Relaxed surfaces of TlB4O6 (R-3)

Miller indices refer to the conventional cell with roughly a = 6.8 Å, c = 19.5 Å. A slab's termination, or an adsorbate's site, needn't be the most stable one. Unless it was free, the lattice is the bulk crystal's, which may come from another functional.

A (0001) slab (16 B, 24 O and 4 Tl atoms), relaxed in r2SCAN:
44
Lattice="6.7578 0 0 -3.3789 5.8524 0 0 0 26.1014" pbc="T T F"
Tl 0 0 7.308
B 3.675 0.568 8.308
O 2.364 1.025 8.298
O 4.689 1.535 8.298
B 2.033 2.386 8.308
O 0.743 2.711 8.266
B 4.429 2.899 8.308
O 3.084 3.293 8.298
O -1.402 3.853 8.266
O 0.659 5.14 8.266
B 0 3.902 8.81
B 0 3.902 10.559
O 5.45 0.417 11.078
O 1.015 0.923 11.078
B -0.294 1.379 11.071
O -0.645 2.664 11.126
O 1.394 3.962 11.126
O 3.671 4.511 11.078
B 2.332 4.908 11.071
O -0.749 5.079 11.126
B -2.037 5.418 11.071
Tl 3.379 1.951 12.181
Tl 0 3.902 13.92
B 5.416 0.435 15.03
O 4.128 0.774 14.975
B 1.047 0.944 15.03
O -0.292 1.341 15.023
O 1.985 1.89 14.975
O 4.023 3.188 14.975
B 3.673 4.473 15.03
O 2.364 4.929 15.023
O -2.071 5.435 15.023
B 3.379 1.951 15.543
B 3.379 1.951 17.292
O 2.72 0.712 17.835
O 4.781 1.999 17.835
O 0.295 2.559 17.803
B -1.05 2.953 17.793
O 2.636 3.141 17.835
B 1.346 3.466 17.793
O -1.31 4.318 17.803
O 1.015 4.828 17.803
B -0.296 5.285 17.793
Tl 0 0 18.794

A (01-15) slab (32 B, 48 O and 8 Tl atoms), relaxed in r2SCAN:
88
Lattice="6.7578 0 0 3.3789 11.8446 0 0 0 27.2333" pbc="T T F"
O 2.758 4.742 7.767
O 6.449 10.699 7.821
O 8.761 11.184 7.758
O 4.135 10.257 8.057
B 7.754 10.374 8.129
Tl 6.956 4.624 8.172
B 3.11 3.612 8.326
B 5.426 9.953 8.348
B 3.244 11.242 8.392
Tl 3.357 7.013 8.511
O 4.431 3.227 8.606
O 2.108 2.695 8.744
O 8.016 9.223 8.849
O 5.693 8.827 9.103
B 4.768 2.063 9.267
B 7.002 8.4 9.333
B 2.39 1.585 9.495
O 6.069 1.795 9.473
B 6.801 0.526 9.691
O 3.729 1.276 9.761
O 7.341 7.246 9.91
O 1.454 0.809 10.064
O 5.34 6.075 10.552
O 3.071 5.603 10.815
O 9.531 11.686 10.881
B 6.717 6.421 11.011
O 7.494 5.122 11.056
B 4.398 5.365 11.172
B 2.017 4.928 11.4
B 3.115 10.518 11.442
O 4.425 10.111 11.604
O 8.861 9.698 11.925
Tl 6.752 11.614 12.037
O 4.642 4.37 12.104
B 4.754 8.869 12.153
Tl 6.706 2.554 12.26
O 2.322 3.939 12.335
B 9.125 8.424 12.415
O 6.041 8.609 12.385
B 6.773 7.295 12.525
O 3.706 8.03 12.49
B 3.624 3.624 12.706
O 8.195 7.606 12.898
O 3.968 2.641 13.533
O 6.169 6.59 13.7
O 1.942 1.625 14.335
B 6.512 5.606 14.527
O 6.431 1.201 14.744
B 3.363 1.936 14.708
O 4.095 0.622 14.848
B 1.011 0.807 14.819
O 7.814 5.292 14.899
Tl 3.431 6.676 14.973
B 5.383 0.362 15.08
O 5.494 4.861 15.13
Tl 6.763 9.462 15.196
O 4.654 11.378 15.308
O 9.091 10.965 15.63
B 1.362 4.302 15.833
B 3.643 10.557 15.791
B 5.739 3.866 16.062
B 3.42 2.81 16.222
O 2.643 4.109 16.178
O 7.066 3.628 16.418
O 3.984 9.389 16.352
O 4.796 3.156 16.681
O 8.683 8.422 17.17
O 2.796 1.984 17.323
O 6.408 7.955 17.472
B 3.336 8.705 17.542
B 7.746 7.646 17.738
O 4.068 7.436 17.76
B 3.135 0.831 17.901
B 5.369 7.167 17.966
O 4.443 0.404 18.131
O 2.12 0.007 18.384
O 8.028 6.536 18.489
O 5.706 6.004 18.627
Tl 6.779 2.218 18.723
B 3.514 9.834 18.841
B 7.027 5.618 18.908
B 8.089 11.123 18.885
Tl 3.181 4.607 19.062
B 5.761 10.702 19.104
O 9.381 10.818 19.176
O 7.066 10.377 19.413
O 7.379 4.489 19.466
O 4.754 9.891 19.475

A (01-15) slab (48 B, 72 O and 12 Tl atoms), relaxed in r2SCAN:
132
Lattice="6.7578 0 0 3.3789 11.8446 0 0 0 33.8737" pbc="T T F"
O 8.764 11.152 7.715
O 2.742 4.796 7.825
O 6.451 10.671 7.793
O 4.138 10.242 8.051
B 7.756 10.353 8.106
Tl 6.944 4.66 8.218
B 3.098 3.65 8.347
B 5.429 9.943 8.345
B 3.239 11.23 8.356
O 4.42 3.262 8.616
Tl 3.36 7.048 8.599
O 2.098 2.718 8.734
O 8.019 9.218 8.852
O 5.698 8.836 9.128
B 4.76 2.076 9.236
O 6.062 1.801 9.423
B 7.006 8.406 9.355
B 2.383 1.589 9.456
B 6.79 0.531 9.641
O 3.722 1.271 9.703
O 7.344 7.258 9.946
O 1.445 0.805 10.011
O 5.351 6.096 10.634
O 9.516 11.699 10.833
O 3.082 5.645 10.926
B 6.731 6.458 11.072
O 7.505 5.162 11.159
B 4.413 5.37 11.241
B 3.099 10.545 11.419
B 2.028 4.941 11.476
O 4.408 10.147 11.6
O 8.846 9.729 11.91
Tl 6.751 11.616 11.997
O 4.66 4.326 12.121
B 4.741 8.928 12.194
Tl 6.73 2.493 12.26
O 2.339 3.894 12.349
O 6.033 8.675 12.406
B 9.112 8.487 12.47
B 6.765 7.369 12.564
O 3.695 8.111 12.59
B 3.642 3.559 12.695
O 8.177 7.686 12.975
O 3.982 2.526 13.469
O 6.123 6.669 13.724
O 1.969 1.477 14.282
B 6.477 5.643 14.492
O 6.458 1.078 14.702
B 3.382 1.827 14.656
O 4.124 0.524 14.837
B 1.038 0.7 14.837
O 7.785 5.304 14.8
Tl 3.411 6.746 15.031
B 5.407 0.268 15.1
O 5.467 4.883 15.086
Tl 6.764 9.414 15.317
O 4.677 11.337 15.469
B 1.35 4.28 15.689
O 9.107 10.918 15.751
B 5.728 3.858 15.978
O 2.641 4.062 15.955
B 3.661 10.533 15.991
B 3.403 2.773 16.121
O 7.062 3.613 16.308
O 4.785 3.139 16.59
O 4.011 9.409 16.62
O 2.746 2.027 17.254
O 8.731 8.297 17.284
O 6.453 7.823 17.566
B 3.354 8.663 17.753
B 3.096 0.904 17.883
O 4.117 7.375 17.918
B 7.787 7.578 17.896
O 4.408 0.519 18.123
B 5.407 7.156 18.184
O 2.081 0.099 18.405
Tl 6.751 2.023 18.557
Tl 3.347 4.691 18.842
O 8.049 6.554 18.788
B 8.108 11.169 18.774
B 5.72 10.737 19.037
O 9.391 10.913 19.037
O 5.73 6.133 19.073
B 3.376 9.61 19.217
O 7.058 10.359 19.172
B 7.038 5.793 19.382
O 4.789 9.96 19.591
O 7.392 4.767 20.149
O 2.776 8.91 20.405
O 5.339 3.751 20.899
B 3.116 7.878 21.179
O 3.063 3.326 21.284
B 6.751 4.068 21.309
B 4.403 2.949 21.404
O 7.483 2.761 21.468
O 4.419 7.542 21.525
Tl 6.785 8.944 21.614
B 2.017 2.508 21.68
O 2.098 7.111 21.752
Tl 3.386 11.665 21.877
O 4.67 1.708 21.964
O 2.35 1.29 22.274
B 4.729 6.496 22.397
B 3.658 0.892 22.455
B 2.345 6.067 22.632
O 6.011 6.275 22.715
B 6.785 4.978 22.802
O 3.676 5.791 22.947
O 7.378 11.582 23.041
O 8.165 5.34 23.24
O 6.171 4.179 23.927
O 5.312 10.632 23.863
O 3.035 10.166 24.17
B 6.725 10.906 24.233
B 4.375 9.847 24.418
B 6.51 3.031 24.518
O 7.453 9.636 24.451
B 8.756 9.361 24.637
O 1.059 2.601 24.746
O 5.497 2.219 25.022
O 4.659 8.718 25.14
Tl 3.398 4.389 25.275
O 2.338 8.175 25.258
B 3.518 0.207 25.518
B 1.328 1.493 25.528
B 3.66 7.787 25.527
Tl 6.571 6.776 25.655
B 5.76 1.084 25.767
O 2.62 1.195 25.823
O 4.016 6.64 26.049
O 0.306 0.765 26.08
O 4.752 0.285 26.159
